Relaxed structures: Hf3In on amorphous SiO2

The learned potential PET-MAD made the oxide and the electrode by melting and quenching. DFT then relaxed the atoms toward forces of 0.1 eV/Å.

A periodic stack of oxide and electrode (Hf39In13O68Si34), relaxed in r2SCAN:
154
Lattice="10.5 0 0 0 10.5 0 0 0 25.9936" pbc="T T T"
Si 4.976 0.904 0.001
O 1.409 3.025 0.068
Si 1.768 7.171 0.227
O 6.03 7.553 0.272
Si 4.595 8.358 0.346
O 8.545 8.659 0.278
O 3.557 1.556 0.389
O 1.325 5.623 0.476
O 7.957 2.901 0.687
Si 2.365 2.337 1.14
Si 7.44 7.806 1.066
O 6.026 1.122 1.225
O 1.342 8.189 1.425
O 8.187 6.458 1.64
Si 7.37 1.828 1.79
O 4.3 8.727 1.899
O 1.383 1.357 1.966
O 8.438 0.684 2.228
O 2.98 3.424 2.186
O 6.959 8.622 2.381
Si 1.105 8.688 2.965
Si 5.461 8.767 2.985
O 10.021 9.153 3.037
O 6.948 2.526 3.235
Si 8.478 6.018 3.157
Si 1.281 1.021 3.55
Si 9.117 10.439 3.518
O 9.725 4.985 3.57
O 1.887 9.993 3.584
Si 3.038 3.429 3.804
O 1.692 7.425 3.817
O 5.46 10.16 3.789
O 7.126 5.413 3.851
O 5.196 7.519 3.961
O 10.248 0.975 4.099
O 4.53 2.995 4.25
O 2.06 2.223 4.335
O 2.735 4.932 4.345
O 9.044 7.112 4.287
Si 6.044 2.617 4.56
O 7.964 10.133 4.668
Si 2.239 6.374 4.926
Si 9.842 5.846 5.016
Si 6.39 10.221 5.124
Si 7.114 5.234 5.481
O 6.097 1.292 5.58
Si 5.089 7.488 5.568
O 6.527 3.712 5.706
O 0.796 6.019 5.692
O 3.493 7.051 5.785
O 8.672 5.261 6.029
O 5.775 8.964 6.034
O 6.08 6.311 6.114
Hf 5.571 2.499 7.723
In 2.349 9.013 8.019
Hf 10.287 3.036 8.559
Hf 2.938 1.289 8.829
In 7.842 1.36 9.003
Hf 10.145 5.952 9.025
In 7.53 7.356 9.137
Hf 5.311 10.148 9.187
Hf 2.44 4.018 9.41
Hf 10.198 8.95 9.405
In 5.129 5.468 9.503
Hf 7.849 4.305 10.124
Hf 1.989 6.849 10.454
Hf 5.213 2.578 10.602
Hf 10.421 1.148 10.737
In 2.474 9.757 10.941
Hf 7.914 9.642 11.016
Hf 0.144 4.15 11.358
Hf 5.758 7.584 11.557
In 2.559 2.165 11.767
Hf 8.776 6.786 11.943
Hf 3.533 5.055 12.052
Hf 5.121 10.486 12.25
Hf 7.57 2.007 12.289
Hf 0.106 9.182 12.745
Hf 6.409 4.843 12.908
Hf 3.364 8.001 13.128
In 0.976 6.315 13.354
Hf 10.158 1.592 13.61
Hf 7.785 9.798 13.895
Hf 4.848 2.517 13.957
Hf 2.353 0.236 14.078
In 1.772 3.55 14.178
Hf 9.136 4.382 14.297
Hf 6.253 7.28 14.746
Hf 3.74 5.612 14.986
Hf 9.309 7.441 15.225
Hf 4.691 9.685 15.267
Hf 7.834 1.943 15.355
Hf 1.914 8.155 15.761
Hf 10.262 10.118 15.759
Hf 6.206 4.451 16.123
Hf 0.398 2.425 16.497
In 0.87 5.515 16.783
Hf 7.399 9.411 16.785
In 3.288 3.297 16.913
In 5.48 1.498 17.03
Hf 2.6 0.16 17.342
Hf 4.526 7.453 17.334
In 8.858 4.176 17.574
In 7.507 6.683 17.707
Hf 10.159 8.227 18.018
O 2.677 10.414 19.298
O 7.369 0.2 20.066
Si 4.374 8.28 20.053
O 9.59 8.969 20.099
O 4.329 4.361 20.324
O 2.62 2.282 20.407
O 5.154 9.734 20.502
O 5.229 1.945 20.635
Si 2.41 0.697 20.661
O 5.203 6.912 20.699
Si 8.141 9.513 20.845
Si 5.982 0.556 20.919
Si 3.976 2.93 21.011
O 0.888 0.346 21.105
O 3.204 8.372 21.288
Si 4.8 5.523 21.368
Si 10.428 9.638 21.427
O 7.212 8.361 21.48
O 3.337 0.358 21.972
O 9.043 10.218 22.028
O 5.981 4.771 22.287
O 0.493 8.444 22.343
O 3.516 5.743 22.38
O 6.592 0.743 22.456
Si 3.565 9.337 22.539
O 3.63 3.165 22.599
Si 6.492 8.205 22.962
O 5.084 9.041 23.084
Si 3.322 4.528 23.446
O 6.068 6.813 23.619
O 2.469 9.274 23.768
Si 7.011 1.32 23.913
Si 5.999 5.23 23.871
O 7.784 8.564 23.857
Si 0.942 8.74 23.882
O 7.981 2.628 23.957
O 1.837 4.59 24.092
O 4.566 4.734 24.512
O 10.244 9.671 24.508
O 5.608 1.619 24.689
O 0.962 7.462 24.846
O 7.858 0.336 24.901
O 7.199 4.819 24.89
Si 8.663 9.447 24.853
Si 8.274 3.633 25.216
O 9.799 4.246 25.198
Si 0.918 4.412 25.432
O 4.764 9.823 25.668
O 3.36 7.413 25.898

A periodic stack of oxide and electrode (Hf39In13O68Si34), relaxed in r2SCAN:
154
Lattice="10.5 0 0 0 10.5 0 0 0 26.4522" pbc="T T T"
O 3.728 10.381 0.188
O 1.421 5.842 0.264
O 2.856 3.678 0.666
O 5.444 8.441 0.964
Si 6.884 7.767 1.183
O 8.043 8.905 1.232
O 10.303 7.612 1.399
Si 4.435 9.604 1.386
Si 0.718 6.304 1.658
O 10.238 10.299 1.822
O 1.878 1.44 1.898
Si 9.47 8.882 1.981
Si 2.712 2.847 2.056
O 5.304 0.17 2.249
O 10.355 5.034 2.227
O 3.258 8.815 2.164
Si 0.507 0.957 2.646
O 4.183 2.529 2.626
O 6.842 6.892 2.567
O 1.801 6.726 2.797
O 10.176 2.354 2.886
O 1.891 3.709 3.166
Si 3.113 7.568 3.19
Si 4.898 1.275 3.349
Si 0.273 3.837 3.261
O 4.361 6.542 3.276
O 9.125 8.697 3.531
Si 5.844 6.871 3.894
O 0.854 0.26 4.091
O 6.152 1.8 4.193
O 3.81 0.505 4.288
O 5.663 8.404 4.5
O 2.983 8.346 4.622
O 10.289 4.276 4.743
O 7.783 3.789 4.815
O 9.032 6.517 4.926
Si 9.052 8.147 5.024
O 6.323 6.024 5.182
Si 3.589 9.723 5.214
Si 7.137 2.37 5.339
Si 8.89 4.913 5.271
O 8.327 1.283 5.607
Si 0.724 10.167 5.575
O 10.426 8.762 5.699
O 7.761 8.755 5.805
Si 6.09 8.517 6.142
O 2.275 10.078 6.195
O 4.79 9.723 6.365
O 0.049 0.752 6.576
O 6.412 2.479 6.805
O 8.642 5.008 6.899
Si 8.873 0.898 7.151
Hf 6.798 6.273 7.303
In 1.917 4.314 8.226
Hf 7.681 3.515 8.35
Hf 3.135 9.991 8.27
Hf 5.904 0.89 8.36
Hf 0.797 1.616 8.453
Hf 9.867 5.856 8.533
In 8.166 8.496 8.913
In 2.381 7.053 9.204
In 4.877 5.031 9.423
Hf 5.318 8.089 9.58
Hf 8.615 0.863 9.676
Hf 3.574 2.198 9.766
In 0.489 9.241 9.763
Hf 9.811 3.582 10.511
Hf 7.598 5.804 10.486
Hf 6.42 2.636 10.804
In 3.421 10.093 11.155
Hf 2.271 4.393 11.364
Hf 1.014 1.322 11.499
Hf 0.178 6.397 11.533
Hf 6.328 10.298 11.553
Hf 8.964 8.738 12.02
Hf 3.442 7.243 12.067
Hf 5.05 4.748 12.732
In 6.307 7.504 12.735
Hf 8.834 1.121 12.799
In 7.92 3.898 12.91
Hf 3.348 2.209 13.043
Hf 1.311 8.979 13.079
Hf 0.344 3.561 13.633
Hf 8.892 6.399 13.936
Hf 4.278 9.798 13.974
Hf 6.037 1.757 14.105
Hf 1.469 6.285 14.37
Hf 7.414 9.689 14.505
Hf 0.771 0.875 14.565
Hf 4.596 7.107 15.26
Hf 3.706 4.344 15.418
Hf 6.723 4.761 15.44
Hf 8.657 2.31 15.632
Hf 10.083 8.528 15.571
In 3.499 1.325 16.059
In 2.35 9.075 16.203
Hf 9.722 5.371 16.554
Hf 1.162 3.092 16.699
In 7.435 7.427 16.666
Hf 5.549 9.84 16.743
In 5.98 2.506 17.16
Hf 2.22 6.139 17.285
Hf 5.212 5.617 17.877
O 0.845 1.744 18.107
In 3.901 8.174 18.574
Si 10.169 4.482 19.42
Si 0.986 1.8 19.701
O 8.511 4.415 19.745
O 5.985 5.565 20.042
O 2.57 1.953 20.063
O 0.218 3.131 20.194
O 5.073 0.764 20.295
O 0.399 0.466 20.412
O 0.02 8.294 20.361
O 0.201 5.664 20.504
Si 7.579 5.345 20.64
O 4.665 3.41 20.718
Si 3.988 1.946 20.763
O 8.347 6.731 20.943
Si 9.977 6.955 21.117
Si 0.255 9.631 21.273
Si 5.366 4.685 21.384
Si 4.98 0.098 21.801
O 4.227 9.163 21.85
O 6.904 4.566 21.943
O 1.589 9.389 22.188
O 9.398 9.631 22.218
O 3.943 1.314 22.291
O 4.358 5.312 22.452
O 6.333 0.073 22.68
O 10.192 7.247 22.735
Si 2.963 8.888 22.858
O 2.941 7.323 23.275
Si 9.307 8.468 23.388
O 0.096 1.422 23.677
O 7.906 7.727 23.743
Si 3.981 6.186 23.78
O 3.302 9.715 24.195
Si 6.497 0.205 24.301
O 5.372 6.861 24.277
O 7.98 0.818 24.61
Si 9.593 0.539 24.702
O 9.787 9.396 24.665
O 5.2 1.044 24.835
Si 6.672 7.675 24.802
O 3.264 5.247 24.913
O 2.509 1.543 25.04
Si 0.969 2.03 24.968
O 6.323 9.25 24.988
Si 3.695 0.454 25.143
O 1.095 3.644 25.18
O 10.383 1.261 25.981
Si 2.173 4.611 25.958
O 7.119 6.991 26.216

A periodic stack of oxide and electrode (Hf39In13O68Si34), relaxed in r2SCAN:
154
Lattice="10.5 0 0 0 10.5 0 0 0 26.8765" pbc="T T T"
Si 2.684 5.511 0.042
O 0.376 2.243 0.268
Si 1.18 9.689 0.321
O 1.169 5.628 0.64
Si 0.017 6.778 0.645
O 0.712 8.223 0.743
O 3.59 4.652 1.1
Si 3.681 3.017 1.169
O 6.023 8.594 1.207
O 1.224 0.164 1.615
Si 0.946 1.765 1.723
O 4.958 2.385 1.922
O 9.458 6.753 1.858
O 2.356 2.513 1.96
O 6.737 0.405 2.393
Si 6.47 9.292 2.597
O 10.37 2.082 2.894
Si 5.934 1.693 3.005
O 7.88 8.58 3.099
Si 9.026 7.411 3.267
O 6.814 2.922 3.613
O 5.133 9.156 3.564
O 8.372 6.197 4.104
O 10.451 7.745 4.056
O 5.173 1.059 4.296
Si 10.097 2.509 4.439
O 10.122 4.145 4.506
O 2.758 0.203 4.558
Si 4.342 10.19 4.582
O 4.343 4.839 4.799
O 8.647 2.064 5.088
Si 7.322 3.044 5.165
Si 9.137 5.258 5.167
O 1.894 5.92 5.168
O 0.762 1.833 5.311
Si 0.78 7.14 5.348
O 3.311 2.518 5.466
Si 2.246 1.321 5.662
Si 4.45 3.554 5.833
O 7.917 4.42 5.822
Si 3.376 5.707 5.808
O 5.93 2.943 6.043
O 1.659 8.326 5.996
O 4.318 9.513 6.046
O 10.028 6.289 6.123
O 3.892 7.083 6.39
Si 3.158 8.531 6.816
O 3.729 4.515 7.042
In 8.433 9.414 7.185
O 2.233 1.004 7.269
Hf 9.021 6.823 8.528
Hf 3.321 10.361 8.773
In 0.575 8.997 8.886
Hf 1.132 1.963 8.979
In 5.849 1.684 9.086
Hf 8.459 3.667 9.062
In 0.699 4.92 9.118
Hf 3.667 4.201 9.306
In 3.851 7.355 9.351
Hf 6.464 8.926 9.402
Hf 8.634 0.662 9.488
Hf 6.566 5.851 9.715
Hf 9.024 8.66 11.095
Hf 1.129 0.06 11.278
Hf 3.588 1.746 11.251
Hf 1.329 7.159 11.299
Hf 9.071 5.441 11.429
Hf 6.64 3.391 11.475
Hf 9.663 2.349 11.579
In 3.902 9.19 11.631
Hf 1.652 4.034 11.77
Hf 6.754 0.214 11.918
Hf 4.21 5.791 11.862
In 6.602 7.628 12.159
Hf 9.549 0.121 13.587
Hf 1.577 1.785 13.838
Hf 4.201 3.527 13.807
Hf 9.639 7.398 13.766
Hf 6.903 5.264 13.917
Hf 1.779 9.034 13.905
Hf 4.387 0.387 14.119
Hf 1.953 5.865 14.147
Hf 9.716 4.049 14.159
Hf 7.1 2.142 14.325
Hf 4.598 7.738 14.343
Hf 7.18 9.382 14.67
Hf 2.262 3.647 16.234
Hf 4.837 5.358 16.171
Hf 10.058 9.139 16.173
In 10.057 1.844 16.282
Hf 2.336 0.305 16.376
Hf 4.974 2.179 16.435
In 10.293 5.969 16.48
Hf 7.475 7.167 16.477
Hf 7.601 4.038 16.656
In 2.436 7.587 16.67
Hf 4.978 9.506 16.807
Hf 7.553 0.634 17.263
In 5.404 6.983 18.601
In 4.678 3.992 18.763
In 3.784 1.103 18.922
O 7.796 1.233 19.438
O 10.026 2.757 19.917
O 10.35 0.03 20.182
Si 9.344 1.303 20.186
O 0.242 7.814 20.465
O 0.752 5.093 20.642
Si 7.016 1.326 21.045
Si 10.433 3.761 21.13
O 6.121 10.476 21.067
Si 0.053 9.26 21.209
Si 0.801 6.563 21.359
O 8.552 1.372 21.623
O 2.29 6.983 21.87
O 6.245 2.38 22.045
O 9.142 4.313 21.986
O 9.159 9.2 22.025
O 4.083 8.924 22.093
O 0.781 2.835 22.172
O 1.392 9.422 22.153
Si 5.415 9.781 22.384
Si 2.62 8.411 22.593
O 10.349 6.487 22.685
O 6.632 8.861 22.972
Si 9.536 5.22 23.291
Si 8.196 9.236 23.305
O 4.974 0.521 23.353
Si 5.563 2.043 23.505
Si 0.691 2.893 23.793
O 8.159 0.194 23.98
O 4.512 3.183 23.956
O 0.088 4.353 24.181
O 8.28 5.707 24.186
O 2.666 8.219 24.208
O 2.122 2.534 24.398
O 8.816 8.248 24.396
O 10.247 1.807 24.494
O 6.536 1.979 24.802
Si 3.36 3.258 25.098
Si 8.424 6.947 25.239
Si 7.48 0.783 25.322
O 2.87 4.752 25.488
O 4.883 8.564 25.588
Si 3.307 8.325 25.694
Si 10.102 1.349 26.03
O 7.102 7.307 26.087
O 6.843 10.047 26.118
O 0.124 10.319 26.147
O 9.671 6.577 26.175
O 8.531 1.432 26.354
O 3.746 2.509 26.492
Si 6.219 8.617 26.48
O 2.628 9.563 26.49
O 3.159 7.012 26.622

A periodic stack of oxide and electrode (Hf39In13O68Si34), relaxed in r2SCAN:
154
Lattice="10.5 0 0 0 10.5 0 0 0 26.1851" pbc="T T T"
O 6.252 5.043 0.11
O 3.4 8.627 0.115
Si 7.535 4.055 0.189
O 0.222 2.715 0.61
Si 4.724 5.356 0.571
O 8.915 4.719 0.732
O 2.79 2.073 0.878
O 8.36 8.576 0.876
O 7.241 2.856 1.214
O 0.951 5.132 1.342
Si 10.236 4.051 1.399
O 4.263 4.152 1.53
O 4.645 6.708 1.46
Si 3.589 7.924 1.589
Si 3.803 2.681 1.968
O 5.108 1.735 2.086
O 2.162 7.368 2.108
O 10.03 7.079 2.325
Si 9.191 8.447 2.256
Si 0.97 6.349 2.428
O 10.271 9.651 2.367
Si 6.55 2.298 2.547
O 4.132 9 2.654
O 9.953 3.769 2.99
O 7.508 1.128 3.135
O 1.242 1.11 3.212
O 3.16 2.801 3.448
O 8.192 8.591 3.507
O 6.343 3.437 3.735
Si 0.33 10.368 3.688
O 1.066 5.637 3.892
Si 4.626 9.11 4.191
Si 2.038 2.026 4.296
Si 0.164 4.35 4.355
O 5.032 0.146 4.511
O 5.838 8.101 4.486
O 9.664 0.476 4.603
Si 8.202 1.043 4.603
O 7.737 6.293 4.694
Si 7.413 7.88 4.735
O 1.099 9.402 4.727
O 1.095 3.166 4.98
O 8.211 2.532 5.238
Si 6.739 3.214 5.304
O 3.454 8.811 5.253
O 2.558 0.985 5.43
O 9.642 4.82 5.514
O 7.293 0.216 5.639
Si 2.297 9.852 5.775
Si 5.737 0.604 5.9
O 5.651 2.233 6.001
Si 8.293 5.588 6.066
O 7.924 8.331 6.199
O 6.998 4.464 6.326
O 5.24 10.355 7.219
Hf 8.06 7.847 8.107
In 2.399 10.014 8.341
In 10.331 5.415 8.437
Hf 7.24 4.919 8.624
In 9.096 0.659 8.689
In 3.062 6.582 8.764
Hf 1.766 3.117 8.997
Hf 5.608 9.823 9.089
Hf 0.301 8.304 9.63
In 6.632 2.133 9.928
Hf 5.927 7.121 10.211
Hf 9.44 3.156 10.45
Hf 0.915 0.508 10.557
Hf 3.882 1.315 10.652
Hf 4.16 4.587 10.697
Hf 8.838 6.571 10.793
Hf 3.215 8.511 11.1
Hf 8.424 9.656 11.118
In 1.244 5.854 11.2
Hf 7.067 4.64 11.79
Hf 1.846 3.064 11.91
Hf 5.681 9.81 12.483
Hf 0.203 8.41 12.675
Hf 7.401 2.033 12.863
In 4.921 6.402 13.105
In 10.255 1.152 13.153
Hf 2.824 0.309 13.255
Hf 4.402 3.004 13.265
Hf 9.681 4.571 13.414
Hf 7.866 7.184 13.592
Hf 2.085 5.305 14.02
In 2.717 8.188 14.538
Hf 8.125 9.947 14.482
Hf 7.078 4.391 14.917
Hf 1.793 2.606 15.036
Hf 5.892 1.304 15.09
Hf 5.558 8.577 15.243
Hf 0.037 7.203 15.32
Hf 0.582 10.199 15.815
Hf 8.931 1.984 15.906
Hf 3.415 0.315 16.331
In 4.277 3.625 16.284
Hf 10.364 4.608 16.324
In 8.107 7.98 16.839
Hf 2.58 6.039 16.997
Hf 5.699 6.106 17.242
Hf 6.444 10.395 17.392
Hf 1.101 1.953 17.698
In 4.144 8.436 18.043
Hf 9.29 0.126 18.337
In 0.114 7.312 18.436
O 6.457 5.247 18.777
Hf 1.633 9.823 18.828
Si 3.057 4.49 19.274
O 1.952 2.903 19.409
O 4.496 3.935 19.974
Si 6.074 4.378 20.077
O 7.228 3.167 20.159
O 9.971 3.643 20.317
O 1.965 4.995 20.49
O 9.13 1.169 20.576
Si 1.09 3.633 20.624
O 1.027 10.496 20.629
Si 8.662 2.775 20.827
O 8.386 6.79 20.989
Si 9.806 7.611 21.037
O 6.219 5.33 21.389
O 9.384 9.197 21.391
Si 10.162 0.119 21.471
O 1.264 2.951 22.085
Si 7.296 6.317 22.08
O 8.467 2.957 22.412
O 0.061 7.088 22.431
O 6.614 7.66 22.684
O 10.357 0.624 23.003
O 8.03 5.469 23.246
O 2.323 4.993 23.257
Si 1.28 3.779 23.485
Si 8.661 4.029 23.609
O 10.254 4.2 23.843
O 3.233 7.403 23.867
O 4.832 9.431 23.913
Si 0.235 7.524 23.989
Si 6.199 8.489 23.995
O 0.945 8.992 24.008
Si 2.603 6.036 24.442
Si 0.331 10.426 24.414
O 7.353 9.358 24.659
O 1.904 3.066 24.773
O 9.315 7.675 24.758
O 7.88 3.471 24.903
O 1.112 6.507 24.906
Si 4.096 8.317 24.875
O 5.522 7.501 25.121
O 1.378 0.711 25.334
O 9.579 10.239 25.409
Si 8.643 8.94 25.518
O 3.595 5.456 25.579
Si 1.554 2.146 26.046

A periodic stack of oxide and electrode (Hf39In13O68Si34), relaxed in r2SCAN:
154
Lattice="10.5 0 0 0 10.5 0 0 0 26.9963" pbc="T T T"
Si 1.217 6.288 0.011
O 1.818 2.035 0.256
Si 0.88 3.373 0.372
O 5.224 8.021 0.449
O 7.779 10.081 0.421
O 1.423 4.842 0.727
O 1.315 9.988 0.837
O 0.846 7.392 1.138
Si 6.104 5.239 1.299
O 10.284 3.086 1.541
O 7.388 6.289 1.47
O 4.644 5.874 1.667
Si 4.512 7.509 1.793
Si 1.526 8.698 1.81
O 3.075 8.223 2.014
Si 7.996 10.07 2.006
O 9.407 0.279 2.416
O 6.706 4.337 2.574
O 8.054 8.571 2.628
O 6.622 0.185 2.676
Si 7.845 5.521 2.867
Si 10.21 3.705 3.033
O 9.392 5.107 2.978
O 5.422 7.917 3.055
O 0.815 9.152 3.213
Si 0.087 0.086 3.541
O 1.318 1.188 3.566
Si 6.927 7.99 3.648
O 1.225 3.784 3.672
O 9.344 2.748 3.999
O 7.455 6.519 4.104
Si 6.296 0.083 4.27
Si 1.675 2.468 4.546
O 4.804 0.452 4.818
O 6.743 9.105 4.816
O 7.267 1.205 4.872
O 9.853 0.349 4.992
O 3.195 2.489 5.093
Si 9.658 1.951 5.387
O 0.666 2.405 5.833
Si 4.299 1.59 5.883
Si 7.113 1.757 6.381
O 5.617 2.458 6.368
O 8.577 2.486 6.496
O 3.592 0.943 7.237
O 7.134 0.565 7.42
O 5.043 9.178 7.489
Hf 4.575 7.346 8.338
Si 3.831 10.051 8.348
Hf 6.597 9.799 8.794
In 2.142 5.313 8.879
Hf 7.308 6.052 9.179
Hf 2.991 1.922 9.402
In 6.187 2.386 9.823
In 9.273 2.902 9.789
In 8.886 8.421 9.953
In 0.127 0.406 10.117
Hf 4.857 5.052 10.238
Hf 2.61 8.722 10.299
Hf 10.147 5.892 10.585
Hf 5.677 7.928 11.013
Hf 4.777 0.209 11.201
In 1.445 3.566 11.282
Hf 7.834 0.307 11.6
Hf 7.463 4.371 11.64
Hf 2.561 6.185 11.987
Hf 4.259 3.073 12.113
Hf 0.392 8.527 12.224
Hf 2.073 0.796 12.343
Hf 8.265 7.228 12.735
Hf 9.701 2.588 13.031
In 5.391 6.065 13.236
Hf 3.374 8.643 13.227
Hf 0.191 5.631 13.553
Hf 6.387 8.994 14.108
Hf 4.317 0.829 14.229
Hf 7.152 1.86 14.165
Hf 1.899 3.17 14.525
Hf 9.333 10.351 14.472
Hf 7.924 4.805 14.624
In 4.901 3.742 14.95
Hf 2.983 5.982 15.306
Hf 1.087 8.082 15.251
Hf 1.739 0.443 15.62
Hf 8.661 7.702 15.772
Hf 9.569 2.382 16.106
Hf 5.991 6.424 16.323
Hf 4.034 8.894 16.315
Hf 0.177 5.172 16.377
Hf 7.18 0.034 16.602
Hf 4.392 1.322 17.117
In 6.903 3.269 17.135
Hf 10.207 9.722 17.399
Hf 1.787 2.763 17.688
In 4.246 4.414 17.869
Hf 1.661 7.154 18.068
O 0.241 5.472 18.436
In 7.454 8.107 18.452
Hf 2.536 10.176 18.669
Si 9.63 4.207 18.801
In 4.567 7.277 18.82
O 8.085 4.933 19.106
In 5.551 10.17 19.232
O 1.517 2.647 19.626
O 9.722 4.006 20.498
Si 8.341 4.888 20.736
Si 2.14 6.926 20.781
O 2.437 0.579 20.95
Si 1.499 2.016 21.085
O 0.043 1.255 21.303
O 3.032 5.614 21.348
O 8.632 6.39 21.279
O 9.647 8.842 21.261
O 2.728 8.427 21.354
O 7.165 4.22 21.622
O 0.743 6.748 21.654
Si 9.775 7.336 21.939
Si 10.035 10.306 21.923
O 2.146 3.122 22.146
Si 2.378 9.83 22.053
O 4.678 3.793 22.491
Si 3.163 4.431 22.455
O 8.618 0.17 22.587
O 0.886 9.871 22.731
Si 6.262 3.6 22.825
O 6.734 2.037 23.028
O 3.353 10.193 23.284
O 9.512 7.272 23.542
Si 8.017 1.24 23.62
O 2.905 5.266 23.88
O 9.238 2.254 24.021
O 6.577 4.331 24.226
O 2.381 8.011 24.305
Si 2.846 9.551 24.69
Si 3.134 6.616 24.765
O 4.712 6.999 24.937
O 7.722 0.422 24.983
Si 9.31 7.045 25.129
O 1.749 0.026 25.363
O 6.607 8.693 25.384
O 8.13 5.97 25.467
Si 9.511 2.498 25.599
Si 7.297 4.585 25.641
O 9.095 8.555 25.722
O 4.093 9.47 25.697
O 0.117 6.408 25.839
O 0.22 3.53 25.886
Si 5.159 8.264 25.864
Si 7.849 9.583 25.889
O 8.177 3.286 26.118
O 10.065 1.113 26.338
O 2.659 6.473 26.31
Si 1.113 0.644 26.716
O 6.137 4.689 26.787

A periodic stack of oxide and electrode (Hf39In13O68Si34), relaxed in r2SCAN:
154
Lattice="10.5 0 0 0 10.5 0 0 0 24.767" pbc="T T T"
Si 6.271 4.729 0.34
Si 3.583 5.991 0.463
O 5.031 9.685 0.487
O 7.545 10.176 0.459
O 9.023 2.862 0.603
O 2.749 4.599 0.646
Si 3.644 0.046 0.712
O 5.096 5.67 0.833
O 0.364 5.44 1.025
Si 10.485 7.016 0.978
O 2.446 9.505 0.973
O 8.883 7.03 1.198
O 0.919 2.764 1.351
Si 1.413 4.316 1.513
O 7.394 4.758 1.508
O 3.099 7.02 1.594
O 9.594 0.563 1.744
Si 9.941 2.17 1.764
Si 8.015 0.146 1.931
O 3.669 1.066 1.971
O 0.761 7.888 2.127
Si 2.329 8.344 2.079
Si 8.029 6.067 2.192
O 7.268 1.521 2.386
O 5.135 3.169 2.622
O 6.839 7.002 2.745
O 7.685 9.523 3.045
O 1.602 4.526 3.115
Si 4.105 2.018 3.178
O 9.708 2.554 3.322
Si 6.414 2.45 3.388
O 9.018 5.634 3.397
O 3.079 8.966 3.387
Si 7.064 8.215 3.785
O 5.314 1.362 4.135
O 2.927 2.557 4.129
O 7.157 3.462 4.353
O 5.583 8.454 4.404
Si 1.89 3.755 4.495
Si 3.959 8.469 4.683
Si 9.311 6.425 4.778
O 8.256 7.702 4.82
Si 9.785 1.966 4.893
O 0.41 6.718 4.857
O 3.227 7.049 4.979
O 0.658 2.997 5.294
O 2.245 4.866 5.609
Si 1.853 6.482 5.695
O 8.912 5.415 6.011
O 3.818 9.435 5.962
In 0.837 10.349 6.097
Hf 7.768 3.584 6.257
In 5.944 1.005 6.42
Hf 8.793 0.884 7.176
Hf 0.299 2.986 7.49
In 1.307 7.794 7.845
In 5.515 4.007 7.99
Hf 3.832 9.682 7.956
Hf 9.42 5.659 8.061
Hf 7.192 8.957 8.248
In 3.087 2.091 8.386
Hf 0.669 0.088 8.997
In 4.255 6.716 8.964
Hf 5.863 1.063 9.29
Hf 8.44 3.041 9.434
Hf 1.583 5.203 9.464
Hf 7.018 6.104 9.701
Hf 9.602 8.013 9.953
Hf 8.337 0.049 10.594
Hf 4.134 3.794 10.62
Hf 2.224 8.161 10.61
In 0.909 2.626 10.668
Hf 5.552 8.962 10.764
Hf 3.383 0.627 11.083
Hf 9.657 5.263 11.243
In 6.882 4.215 11.989
Hf 0.547 10.309 11.997
Hf 4.646 6.45 12.05
Hf 7.794 7.527 12.371
Hf 6.058 1.18 12.454
Hf 9.161 2.416 12.67
Hf 1.931 5.048 12.72
Hf 0.234 7.618 12.958
Hf 3.012 8.945 13.309
Hf 1.865 1.974 13.457
Hf 4.415 3.567 13.559
Hf 8.506 10.288 13.933
Hf 5.864 8.595 14.208
Hf 9.961 4.92 14.443
Hf 7.02 5.485 14.737
In 4.012 6.251 14.939
Hf 4.215 1.03 15.047
Hf 7.079 2.357 14.957
Hf 0.954 9.945 15.178
Hf 8.502 7.813 15.488
In 10.086 2.136 15.604
Hf 2.163 3.802 15.653
In 1.306 6.902 15.695
In 3.64 8.993 16.499
In 5.113 3.911 16.556
Hf 6.584 10.005 16.77
Hf 5.966 7.011 17.09
O 7.091 0.488 18.393
O 9.2 1.73 19.165
Si 6.557 8.542 19.232
O 6.195 6.856 19.318
O 1.529 1.745 19.41
Si 7.661 1.379 19.588
O 4.235 2.305 19.652
O 6.833 2.764 19.744
O 1.14 5.54 20.03
Si 0.021 1.83 20.067
O 5.144 4.742 20.212
O 5.596 9.374 20.349
Si 2.832 1.992 20.386
Si 5.412 3.159 20.388
O 7.821 8.603 20.379
Si 6.034 5.987 20.714
O 10.425 3.264 20.846
O 7.493 0.618 21.04
O 10.435 0.581 21.068
Si 1.153 4.274 21.113
O 2.476 3.356 21.202
O 7.455 5.441 21.292
Si 1.345 6.578 21.298
O 2.818 7.194 21.251
Si 6.916 9.613 21.326
O 3.079 0.777 21.412
O 0.301 7.75 21.618
O 5.303 6.914 21.826
O 5.364 2.915 21.991
O 1.182 5.321 22.379
Si 3.897 7.479 22.414
Si 10.44 0.29 22.641
O 3.802 9.074 22.728
Si 8.126 5.534 22.779
Si 2.915 10.438 22.772
O 8.696 7.015 22.946
O 6.677 9.225 22.898
Si 9.939 8.015 22.972
O 9.427 9.564 22.974
O 1.356 10.121 22.999
O 7.715 2.455 23.078
O 9.251 4.408 23.178
Si 6.132 2.434 23.31
O 10.185 1.721 23.375
O 5.767 0.921 23.582
Si 9.1 2.88 23.75
O 6.892 5.397 23.788
O 3.512 6.653 23.756
O 3.289 0.805 24.098
Si 6.272 10.059 24.244
O 0.308 7.674 24.303
O 5.76 3.272 24.644
